Relaxed structures from a DFT study of these cases:
- butanal adsorbed on bare C54-TiSi2(001)
- the reaction butanal → C4H7O* + H* (by C-H scission) on bare C54-TiSi2(001)

They can include metastable forms and reference structures, such as a clean host or a free molecule. Learned potentials proposed many of the starting structures, and made any amorphous part.

A slab (C4H8OSi64Ti32), relaxed in r2SCAN+rVV10 with the first 48 atoms held:
109
Lattice="12.5473 0 0 -1.763 12.492 0 0 0 27.5" pbc="T T F"
Si 4.962 0.254 6
Ti 2.242 0.781 6
Si 12.07 1.307 6
Si 9.447 1.816 6
Ti 6.727 2.342 6
Si 4.008 2.869 6
Si 1.384 3.377 6
Ti 11.212 3.904 6
Si 8.493 4.43 6
Si 5.869 4.939 6
Ti 3.15 5.465 6
Si 0.43 5.992 6
Si 10.354 6.5 6
Ti 7.634 7.027 6
Si 4.915 7.553 6
Si 2.292 8.062 6
Ti -0.428 8.588 6
Si 9.4 9.115 6
Si 6.776 9.623 6
Ti 4.057 10.15 6
Si 1.338 10.676 6
Si -1.286 11.184 6
Ti 8.542 11.711 6
Si 5.822 12.238 6
Ti 0 0 8.127
Si 9.828 0.527 8.127
Si 7.204 1.035 8.127
Ti 4.485 1.562 8.127
Si 1.765 2.088 8.127
Si 11.689 2.596 8.127
Ti 8.97 3.123 8.127
Si 6.25 3.65 8.127
Si 3.627 4.158 8.127
Ti 0.907 4.684 8.127
Si 10.735 5.211 8.127
Si 8.112 5.719 8.127
Ti 5.392 6.246 8.127
Si 2.673 6.773 8.127
Si 0.049 7.281 8.127
Ti 9.877 7.808 8.127
Si 7.158 8.334 8.127
Si 4.534 8.842 8.127
Ti 1.814 9.369 8.127
Si -0.905 9.896 8.127
Si 9.019 10.404 8.127
Ti 6.299 10.93 8.127
Si 3.58 11.457 8.127
Si 0.956 11.965 8.127
Ti 2.692 3.129 10.247
Ti 8.093 9.362 10.243
Si 3.545 0.576 10.285
Si 0.931 1.026 10.289
Si 8.035 2.075 10.27
Si 5.415 2.589 10.262
Si -0.047 3.665 10.305
Si 9.905 4.154 10.282
Ti 7.192 4.685 10.307
Si 4.466 5.194 10.25
Si 1.846 5.68 10.296
Ti 11.664 6.249 10.262
Si 8.932 6.817 10.284
Si 6.317 7.298 10.252
Ti 3.592 7.811 10.331
Si 0.89 8.322 10.273
Si 10.825 8.823 10.294
Si 5.358 9.9 10.263
Si 2.737 10.427 10.263
Ti 0.038 10.921 10.267
Si 9.853 11.462 10.268
Si 7.253 11.924 10.292
Ti 4.517 12.482 10.29
Ti 10.738 1.57 10.403
Ti 8.454 0.698 12.408
Si 5.746 1.372 12.369
Si 3.163 1.927 12.433
Si 7.702 3.256 12.388
Ti 4.997 3.904 12.397
Si 2.238 4.367 12.447
Si -0.48 4.949 12.414
Ti 9.365 5.503 12.375
Si 6.667 6.124 12.354
Si 4.104 6.326 12.361
Ti 1.398 7.007 12.399
Si 11.18 7.512 12.428
Si 8.553 8.161 12.447
Ti 5.789 8.572 12.394
Si 3.059 9.307 12.397
Si 0.488 9.518 12.388
Ti 10.366 10.178 12.407
Si 7.657 10.568 12.432
Si 5.022 11.086 12.387
Ti 2.23 11.77 12.387
Si -0.455 12.213 12.37
Si 11.364 0.218 12.497
Ti 0.494 2.325 12.475
Si 10.159 2.997 12.601
O 11.809 1.305 13.912
C 10.841 2.321 14.322
H 9.274 0.022 14.381
H 8.07 1.397 14.404
H 11.441 3.13 14.759
C 8.827 0.832 14.99
C 9.921 1.804 15.417
H 5.546 12.004 15.789
H 9.452 2.673 15.893
C 8.093 0.178 16.151
H 10.542 1.323 16.183
H 7.632 0.935 16.789
H 7.021 12.088 16.762

A slab (C4H8OSi64Ti32), relaxed in r2SCAN+rVV10 with the first 48 atoms held:
109
Lattice="12.5473 0 0 -1.763 12.492 0 0 0 27.5" pbc="T T F"
Si 4.962 0.254 6
Ti 2.242 0.781 6
Si 12.07 1.307 6
Si 9.447 1.816 6
Ti 6.727 2.342 6
Si 4.008 2.869 6
Si 1.384 3.377 6
Ti 11.212 3.904 6
Si 8.493 4.43 6
Si 5.869 4.939 6
Ti 3.15 5.465 6
Si 0.43 5.992 6
Si 10.354 6.5 6
Ti 7.634 7.027 6
Si 4.915 7.553 6
Si 2.292 8.062 6
Ti -0.428 8.588 6
Si 9.4 9.115 6
Si 6.776 9.623 6
Ti 4.057 10.15 6
Si 1.338 10.676 6
Si -1.286 11.184 6
Ti 8.542 11.711 6
Si 5.822 12.238 6
Ti 0 0 8.127
Si 9.828 0.527 8.127
Si 7.204 1.035 8.127
Ti 4.485 1.562 8.127
Si 1.765 2.088 8.127
Si 11.689 2.596 8.127
Ti 8.97 3.123 8.127
Si 6.25 3.65 8.127
Si 3.627 4.158 8.127
Ti 0.907 4.684 8.127
Si 10.735 5.211 8.127
Si 8.112 5.719 8.127
Ti 5.392 6.246 8.127
Si 2.673 6.773 8.127
Si 0.049 7.281 8.127
Ti 9.877 7.808 8.127
Si 7.158 8.334 8.127
Si 4.534 8.842 8.127
Ti 1.814 9.369 8.127
Si -0.905 9.896 8.127
Si 9.019 10.404 8.127
Ti 6.299 10.93 8.127
Si 3.58 11.457 8.127
Si 0.956 11.965 8.127
Ti 2.693 3.119 10.24
Ti -0.873 6.253 10.239
Ti 8.093 9.374 10.233
Ti 4.508 12.488 10.243
Si 3.532 0.575 10.287
Si 0.896 1.07 10.257
Ti 10.745 1.57 10.341
Si 8.047 2.078 10.265
Si 5.435 2.552 10.282
Si -0.046 3.711 10.289
Si 9.887 4.205 10.279
Si 4.472 5.179 10.271
Si 1.861 5.666 10.285
Si 8.923 6.812 10.312
Si 6.324 7.285 10.255
Si 0.92 8.301 10.257
Si 10.829 8.791 10.293
Si 5.358 9.94 10.29
Si 2.722 10.442 10.258
Ti 0.027 10.93 10.335
Si 9.881 11.42 10.258
Si 7.249 11.916 10.284
Ti 7.176 4.677 10.375
Ti 3.623 7.797 10.364
Si 11.299 0.052 12.378
Ti 8.611 0.761 12.376
Si 5.913 1.239 12.423
Ti 0.33 2.383 12.382
Si 10.138 3.044 12.384
Ti 4.92 3.814 12.394
Si 2.223 4.324 12.437
Si -0.436 5.053 12.447
Si 4.239 6.292 12.425
Ti 1.478 6.989 12.382
Si 8.458 8.184 12.43
Ti 5.776 8.594 12.374
Si 3.066 9.338 12.384
Si 0.537 9.406 12.381
Ti 10.396 10.097 12.389
Si 7.604 10.574 12.438
Ti 2.21 11.777 12.385
Si -0.484 12.459 12.38
Si 3.041 1.925 12.47
Si 7.605 3.189 12.512
Ti 9.405 5.547 12.48
Si 6.767 6.165 12.476
Si 11.289 7.437 12.469
Si 5 11.294 12.452
O 7.681 5.517 13.88
C 7.321 4.147 14.209
H 6.253 4.156 14.534
H 8.214 1.59 14.901
H 9.212 3.826 15.138
C 8.152 3.683 15.392
C 7.922 2.223 15.756
H 6.853 2.034 15.901
H 7.946 4.322 16.259
H 9.781 1.957 16.831
C 8.711 1.799 16.985
H 8.557 0.744 17.213
H 8.412 2.381 17.859

A slab (C4H8OSi64Ti32), relaxed in r2SCAN+rVV10 with the first 48 atoms held:
109
Lattice="12.5473 0 0 -1.763 12.492 0 0 0 27.5" pbc="T T F"
Si 4.962 0.254 6
Ti 2.242 0.781 6
Si 12.07 1.307 6
Si 9.447 1.816 6
Ti 6.727 2.342 6
Si 4.008 2.869 6
Si 1.384 3.377 6
Ti 11.212 3.904 6
Si 8.493 4.43 6
Si 5.869 4.939 6
Ti 3.15 5.465 6
Si 0.43 5.992 6
Si 10.354 6.5 6
Ti 7.634 7.027 6
Si 4.915 7.553 6
Si 2.292 8.062 6
Ti -0.428 8.588 6
Si 9.4 9.115 6
Si 6.776 9.623 6
Ti 4.057 10.15 6
Si 1.338 10.676 6
Si -1.286 11.184 6
Ti 8.542 11.711 6
Si 5.822 12.238 6
Ti 0 0 8.127
Si 9.828 0.527 8.127
Si 7.204 1.035 8.127
Ti 4.485 1.562 8.127
Si 1.765 2.088 8.127
Si 11.689 2.596 8.127
Ti 8.97 3.123 8.127
Si 6.25 3.65 8.127
Si 3.627 4.158 8.127
Ti 0.907 4.684 8.127
Si 10.735 5.211 8.127
Si 8.112 5.719 8.127
Ti 5.392 6.246 8.127
Si 2.673 6.773 8.127
Si 0.049 7.281 8.127
Ti 9.877 7.808 8.127
Si 7.158 8.334 8.127
Si 4.534 8.842 8.127
Ti 1.814 9.369 8.127
Si -0.905 9.896 8.127
Si 9.019 10.404 8.127
Ti 6.299 10.93 8.127
Si 3.58 11.457 8.127
Si 0.956 11.965 8.127
Ti 6.264 0 10.239
Si 0.923 1.078 10.249
Ti 2.718 3.117 10.236
Si 3.532 0.575 10.287
Ti 10.757 1.566 10.319
Si 8.052 2.055 10.255
Si 5.439 2.545 10.283
Si -0.023 3.671 10.259
Si 9.889 4.164 10.257
Ti 7.191 4.675 10.321
Si 4.5 5.151 10.253
Si 1.861 5.647 10.281
Ti -0.879 6.229 10.269
Si 8.938 6.818 10.324
Si 6.3 7.29 10.279
Ti 3.589 7.803 10.347
Si 0.892 8.33 10.282
Si 10.797 8.803 10.312
Ti 8.103 9.377 10.302
Si 5.344 9.957 10.279
Si 2.709 10.46 10.26
Ti 0.002 10.941 10.327
Si 9.842 11.476 10.262
Si 7.245 11.923 10.284
Ti 10.419 10.209 12.347
Si 11.32 0.156 12.389
Ti 8.579 0.758 12.39
Ti 0.398 2.386 12.389
Si 10.218 3.027 12.396
Si 7.712 3.201 12.368
Ti 5.031 3.827 12.392
Si 2.333 4.324 12.448
Si -0.196 4.947 12.352
Ti 9.462 5.479 12.373
Si 6.769 6.195 12.426
Si 4.236 6.254 12.387
Ti 1.566 7.026 12.36
Si -1.02 7.553 12.401
Ti 5.621 8.6 12.378
Si 3.012 9.365 12.398
Ti 2.167 11.778 12.401
Si -0.492 12.449 12.372
Si 5.861 1.168 12.46
Si 3.108 1.944 12.458
Si 0.549 9.491 12.465
Si 7.475 10.665 12.457
Si 4.909 11.301 12.452
Si 8.147 8.339 12.625
O 10.338 7.02 13.602
C 9.344 7.976 14.119
H 10.583 9.836 14.371
H 8.74 7.381 14.816
C 9.979 9.088 14.939
H 9.164 9.668 15.381
H -0.826 7.988 15.543
C 10.94 8.591 16.016
H -0.414 10.393 16.121
H 10.392 7.921 16.687
C -0.98 9.74 16.792
H 10.805 10.349 17.285
H -0.295 9.375 17.557

A slab (C4H8OSi64Ti32), relaxed in r2SCAN+rVV10 with the first 48 atoms held:
109
Lattice="12.5473 0 0 -1.763 12.492 0 0 0 27.5" pbc="T T F"
Si 4.962 0.254 6
Ti 2.242 0.781 6
Si 12.07 1.307 6
Si 9.447 1.816 6
Ti 6.727 2.342 6
Si 4.008 2.869 6
Si 1.384 3.377 6
Ti 11.212 3.904 6
Si 8.493 4.43 6
Si 5.869 4.939 6
Ti 3.15 5.465 6
Si 0.43 5.992 6
Si 10.354 6.5 6
Ti 7.634 7.027 6
Si 4.915 7.553 6
Si 2.292 8.062 6
Ti -0.428 8.588 6
Si 9.4 9.115 6
Si 6.776 9.623 6
Ti 4.057 10.15 6
Si 1.338 10.676 6
Si -1.286 11.184 6
Ti 8.542 11.711 6
Si 5.822 12.238 6
Ti 0 0 8.127
Si 9.828 0.527 8.127
Si 7.204 1.035 8.127
Ti 4.485 1.562 8.127
Si 1.765 2.088 8.127
Si 11.689 2.596 8.127
Ti 8.97 3.123 8.127
Si 6.25 3.65 8.127
Si 3.627 4.158 8.127
Ti 0.907 4.684 8.127
Si 10.735 5.211 8.127
Si 8.112 5.719 8.127
Ti 5.392 6.246 8.127
Si 2.673 6.773 8.127
Si 0.049 7.281 8.127
Ti 9.877 7.808 8.127
Si 7.158 8.334 8.127
Si 4.534 8.842 8.127
Ti 1.814 9.369 8.127
Si -0.905 9.896 8.127
Si 9.019 10.404 8.127
Ti 6.299 10.93 8.127
Si 3.58 11.457 8.127
Si 0.956 11.965 8.127
Ti 8.08 9.37 10.24
Ti 4.532 12.487 10.236
Si 3.555 0.553 10.266
Si 0.921 1.043 10.261
Ti 10.769 1.554 10.324
Si 8.079 2.033 10.256
Si 5.44 2.524 10.283
Ti 2.695 3.102 10.258
Si -0.034 3.695 10.319
Si 9.873 4.18 10.268
Ti 7.164 4.683 10.349
Si 4.467 5.215 10.287
Si 1.829 5.673 10.327
Ti -0.87 6.251 10.296
Si 8.916 6.837 10.281
Si 6.286 7.342 10.26
Ti 3.583 7.816 10.322
Si 0.876 8.344 10.26
Si 10.821 8.797 10.283
Si 5.347 9.941 10.285
Si 2.737 10.441 10.252
Ti 0.024 10.936 10.33
Si 9.872 11.424 10.256
Si 7.253 11.914 10.281
Si 11.284 0.064 12.376
Ti 8.614 0.707 12.386
Si 3.388 1.839 12.364
Ti 0.5 2.383 12.378
Si 7.8 3.125 12.4
Si 10.325 3.079 12.389
Ti 5.165 3.91 12.364
Si 2.617 4.385 12.392
Ti 9.187 5.477 12.379
Si 6.573 6.248 12.398
Ti 1.39 7.067 12.367
Ti 5.749 8.662 12.405
Si 3.093 9.309 12.372
Si 0.598 9.509 12.385
Ti 10.404 10.126 12.383
Ti 2.215 11.751 12.387
Si -0.525 12.413 12.402
Si 5.911 1.195 12.452
Si 4.089 6.388 12.478
Si 11.045 7.527 12.454
Si 8.496 8.178 12.453
Si 7.676 10.542 12.46
Si 4.927 11.316 12.457
Si 11.719 5.188 12.607
O 1.391 3.951 13.589
C 0.518 5.047 14.009
H 1.196 5.943 14.125
H 10.826 3.644 15.169
H -0.256 2.682 15.251
C 0.071 4.807 15.448
C 11.786 3.555 15.686
H -0.49 5.692 15.767
H 0.975 4.759 16.07
C 11.552 3.309 17.17
H 10.944 2.419 17.332
H 11.036 4.156 17.629
H -0.049 3.17 17.699

A slab (C4H8OSi64Ti32), relaxed in r2SCAN+rVV10 with the first 48 atoms held:
109
Lattice="12.5473 0 0 -1.763 12.492 0 0 0 27.5" pbc="T T F"
Si 4.962 0.254 6
Ti 2.242 0.781 6
Si 12.07 1.307 6
Si 9.447 1.816 6
Ti 6.727 2.342 6
Si 4.008 2.869 6
Si 1.384 3.377 6
Ti 11.212 3.904 6
Si 8.493 4.43 6
Si 5.869 4.939 6
Ti 3.15 5.465 6
Si 0.43 5.992 6
Si 10.354 6.5 6
Ti 7.634 7.027 6
Si 4.915 7.553 6
Si 2.292 8.062 6
Ti -0.428 8.588 6
Si 9.4 9.115 6
Si 6.776 9.623 6
Ti 4.057 10.15 6
Si 1.338 10.676 6
Si -1.286 11.184 6
Ti 8.542 11.711 6
Si 5.822 12.238 6
Ti 0 0 8.127
Si 9.828 0.527 8.127
Si 7.204 1.035 8.127
Ti 4.485 1.562 8.127
Si 1.765 2.088 8.127
Si 11.689 2.596 8.127
Ti 8.97 3.123 8.127
Si 6.25 3.65 8.127
Si 3.627 4.158 8.127
Ti 0.907 4.684 8.127
Si 10.735 5.211 8.127
Si 8.112 5.719 8.127
Ti 5.392 6.246 8.127
Si 2.673 6.773 8.127
Si 0.049 7.281 8.127
Ti 9.877 7.808 8.127
Si 7.158 8.334 8.127
Si 4.534 8.842 8.127
Ti 1.814 9.369 8.127
Si -0.905 9.896 8.127
Si 9.019 10.404 8.127
Ti 6.299 10.93 8.127
Si 3.58 11.457 8.127
Si 0.956 11.965 8.127
Ti 11.658 6.258 10.237
Ti 8.081 9.367 10.234
Si 9.877 11.424 10.231
Ti 4.521 12.476 10.238
Si 3.545 0.541 10.27
Si 0.923 1.056 10.278
Si 8.047 2.06 10.287
Si 5.43 2.537 10.28
Ti 2.711 3.124 10.285
Si -0.047 3.677 10.333
Si 9.903 4.171 10.295
Ti 7.179 4.684 10.324
Si 4.475 5.188 10.253
Si 1.844 5.694 10.274
Si 8.925 6.826 10.277
Si 6.304 7.312 10.258
Ti 3.603 7.805 10.337
Si 0.89 8.317 10.258
Si 10.821 8.813 10.289
Si 5.353 9.932 10.289
Si 2.741 10.424 10.255
Ti 0.03 10.926 10.298
Si 7.248 11.923 10.303
Ti 10.745 1.59 10.41
Si 11.293 0.037 12.303
Ti 8.541 0.712 12.448
Si 5.857 1.196 12.431
Si 3.26 1.772 12.38
Si 7.694 3.248 12.408
Ti 5.009 3.858 12.372
Si 2.128 4.484 12.394
Si -0.536 5.047 12.423
Ti 9.348 5.533 12.377
Si 6.651 6.165 12.373
Si 4.116 6.283 12.379
Ti 1.397 7.015 12.39
Si 11.213 7.493 12.43
Si 8.548 8.183 12.442
Ti 5.768 8.609 12.393
Si 3.061 9.286 12.377
Si 0.518 9.475 12.369
Ti 10.402 10.142 12.401
Si 7.647 10.541 12.445
Si 4.922 11.259 12.442
Ti 2.211 11.719 12.399
Si -0.469 12.343 12.374
Ti 0.456 2.34 12.568
Si 10.12 3.033 12.663
O 12.129 2.242 14.208
H 9.628 0.189 14.337
H 8.252 1.369 14.541
C 10.832 2.743 14.481
H 10.958 3.764 14.875
C 9.101 0.859 15.044
C 10.075 1.93 15.533
H 6.05 11.764 15.765
H 10.821 1.46 16.186
H 9.51 2.627 16.161
C 6.765 12.488 16.158
H 7.563 11.942 16.666
H 8.019 0.615 16.9

A slab (C4H8OSi64Ti32), relaxed in r2SCAN+rVV10 with the first 48 atoms held:
109
Lattice="12.5473 0 0 -1.763 12.492 0 0 0 27.5" pbc="T T F"
Si 4.962 0.254 6
Ti 2.242 0.781 6
Si 12.07 1.307 6
Si 9.447 1.816 6
Ti 6.727 2.342 6
Si 4.008 2.869 6
Si 1.384 3.377 6
Ti 11.212 3.904 6
Si 8.493 4.43 6
Si 5.869 4.939 6
Ti 3.15 5.465 6
Si 0.43 5.992 6
Si 10.354 6.5 6
Ti 7.634 7.027 6
Si 4.915 7.553 6
Si 2.292 8.062 6
Ti -0.428 8.588 6
Si 9.4 9.115 6
Si 6.776 9.623 6
Ti 4.057 10.15 6
Si 1.338 10.676 6
Si -1.286 11.184 6
Ti 8.542 11.711 6
Si 5.822 12.238 6
Ti 0 0 8.127
Si 9.828 0.527 8.127
Si 7.204 1.035 8.127
Ti 4.485 1.562 8.127
Si 1.765 2.088 8.127
Si 11.689 2.596 8.127
Ti 8.97 3.123 8.127
Si 6.25 3.65 8.127
Si 3.627 4.158 8.127
Ti 0.907 4.684 8.127
Si 10.735 5.211 8.127
Si 8.112 5.719 8.127
Ti 5.392 6.246 8.127
Si 2.673 6.773 8.127
Si 0.049 7.281 8.127
Ti 9.877 7.808 8.127
Si 7.158 8.334 8.127
Si 4.534 8.842 8.127
Ti 1.814 9.369 8.127
Si -0.905 9.896 8.127
Si 9.019 10.404 8.127
Ti 6.299 10.93 8.127
Si 3.58 11.457 8.127
Si 0.956 11.965 8.127
Si 3.549 0.517 10.235
Ti 11.66 6.256 10.238
Ti 8.077 9.372 10.242
Ti 4.533 12.48 10.24
Si 0.921 1.041 10.296
Ti 10.753 1.552 10.327
Si 8.077 2.047 10.256
Si 5.428 2.524 10.269
Si -0.038 3.673 10.322
Si 9.883 4.177 10.26
Si 4.472 5.209 10.261
Si 1.822 5.726 10.294
Si 8.929 6.827 10.287
Si 6.303 7.324 10.255
Ti 3.602 7.809 10.32
Si 0.874 8.342 10.269
Si 10.817 8.816 10.283
Si 5.352 9.931 10.283
Si 2.742 10.422 10.252
Ti 0.023 10.927 10.282
Si 9.872 11.417 10.258
Si 7.257 11.913 10.287
Ti 2.701 3.14 10.399
Ti 7.173 4.684 10.353
Si 3.382 1.668 12.321
Ti 5.065 3.866 12.319
Si 11.301 0.052 12.367
Ti 8.602 0.732 12.39
Si 10.264 3.079 12.382
Si 7.734 3.155 12.382
Si -0.375 5.034 12.39
Ti 9.349 5.501 12.375
Si 6.658 6.226 12.394
Si 4.123 6.314 12.404
Ti 1.362 7.052 12.417
Si 11.146 7.493 12.386
Ti 5.776 8.64 12.391
Si 3.069 9.264 12.355
Si 0.532 9.564 12.375
Ti 10.388 10.108 12.417
Si 4.96 11.289 12.439
Ti 2.248 11.709 12.399
Si -0.437 12.318 12.395
Si 5.905 1.187 12.469
Si 8.514 8.175 12.453
Si 7.671 10.57 12.452
Ti 0.392 2.322 12.552
Si 2.286 4.602 12.638
O 1.033 2.874 14.203
C 2.121 3.752 14.414
H 2.094 6.751 14.424
H 3.035 3.127 14.515
H 0.481 7.507 14.812
H 0.002 5.195 15.231
C 1.316 6.915 15.2
C 1.981 4.516 15.726
C 0.875 5.571 15.773
H 1.835 7.533 15.936
H 2.948 4.981 15.958
H 1.803 3.763 16.502
H 0.557 5.72 16.808

A slab (C4H8OSi64Ti32), relaxed in r2SCAN+rVV10 with the first 48 atoms held:
109
Lattice="12.5473 0 0 -1.763 12.492 0 0 0 27.5" pbc="T T F"
Si 4.962 0.254 6
Ti 2.242 0.781 6
Si 12.07 1.307 6
Si 9.447 1.816 6
Ti 6.727 2.342 6
Si 4.008 2.869 6
Si 1.384 3.377 6
Ti 11.212 3.904 6
Si 8.493 4.43 6
Si 5.869 4.939 6
Ti 3.15 5.465 6
Si 0.43 5.992 6
Si 10.354 6.5 6
Ti 7.634 7.027 6
Si 4.915 7.553 6
Si 2.292 8.062 6
Ti -0.428 8.588 6
Si 9.4 9.115 6
Si 6.776 9.623 6
Ti 4.057 10.15 6
Si 1.338 10.676 6
Si -1.286 11.184 6
Ti 8.542 11.711 6
Si 5.822 12.238 6
Ti 0 0 8.127
Si 9.828 0.527 8.127
Si 7.204 1.035 8.127
Ti 4.485 1.562 8.127
Si 1.765 2.088 8.127
Si 11.689 2.596 8.127
Ti 8.97 3.123 8.127
Si 6.25 3.65 8.127
Si 3.627 4.158 8.127
Ti 0.907 4.684 8.127
Si 10.735 5.211 8.127
Si 8.112 5.719 8.127
Ti 5.392 6.246 8.127
Si 2.673 6.773 8.127
Si 0.049 7.281 8.127
Ti 9.877 7.808 8.127
Si 7.158 8.334 8.127
Si 4.534 8.842 8.127
Ti 1.814 9.369 8.127
Si -0.905 9.896 8.127
Si 9.019 10.404 8.127
Ti 6.299 10.93 8.127
Si 3.58 11.457 8.127
Si 0.956 11.965 8.127
Ti 8.078 9.362 10.241
Si 2.745 10.445 10.249
Ti 4.537 12.484 10.235
Si 3.554 0.535 10.252
Si 0.946 1.003 10.266
Ti 10.764 1.54 10.34
Si 8.064 2.059 10.259
Si 5.44 2.54 10.299
Si 9.889 4.176 10.252
Ti 7.181 4.682 10.324
Si 4.458 5.225 10.26
Si 1.798 5.744 10.306
Ti -0.873 6.249 10.272
Si 8.924 6.813 10.289
Si 6.305 7.314 10.254
Ti 3.594 7.842 10.304
Si 0.866 8.377 10.279
Si 10.835 8.802 10.282
Si 5.355 9.928 10.277
Ti 0.025 10.931 10.261
Si 9.873 11.403 10.261
Si 7.257 11.912 10.28
Ti 2.684 3.134 10.374
Si -0.02 3.698 10.383
Si 11.303 0.018 12.376
Ti 8.594 0.731 12.381
Si 5.867 1.167 12.438
Si 10.224 3.057 12.36
Si 7.668 3.162 12.391
Ti 4.95 3.901 12.388
Si 2.382 4.682 12.419
Ti 9.298 5.468 12.4
Si 6.658 6.169 12.373
Si 4.161 6.411 12.393
Ti 1.404 7.168 12.406
Si 11.071 7.463 12.418
Si 8.494 8.165 12.448
Ti 5.77 8.623 12.399
Si 3.078 9.308 12.362
Si 0.552 9.677 12.404
Ti 10.387 10.07 12.421
Si 7.656 10.586 12.439
Si 4.977 11.237 12.406
Ti 2.274 11.78 12.391
Si -0.454 12.242 12.416
Si 3.364 1.806 12.454
Ti 0.417 2.233 12.465
Si -0.63 5.067 12.53
H 3.846 2.893 13.644
C 0.898 4.566 13.748
O 0.706 3.196 14.039
H 2.255 6.992 14.435
H 0.453 7.266 14.39
C 1.291 6.807 14.956
C 1.055 5.311 15.073
H 1.89 4.851 15.616
H 0.156 5.13 15.674
H 1.545 8.602 16.142
C 1.367 7.536 16.289
H 0.434 7.418 16.841
H 2.176 7.133 16.9
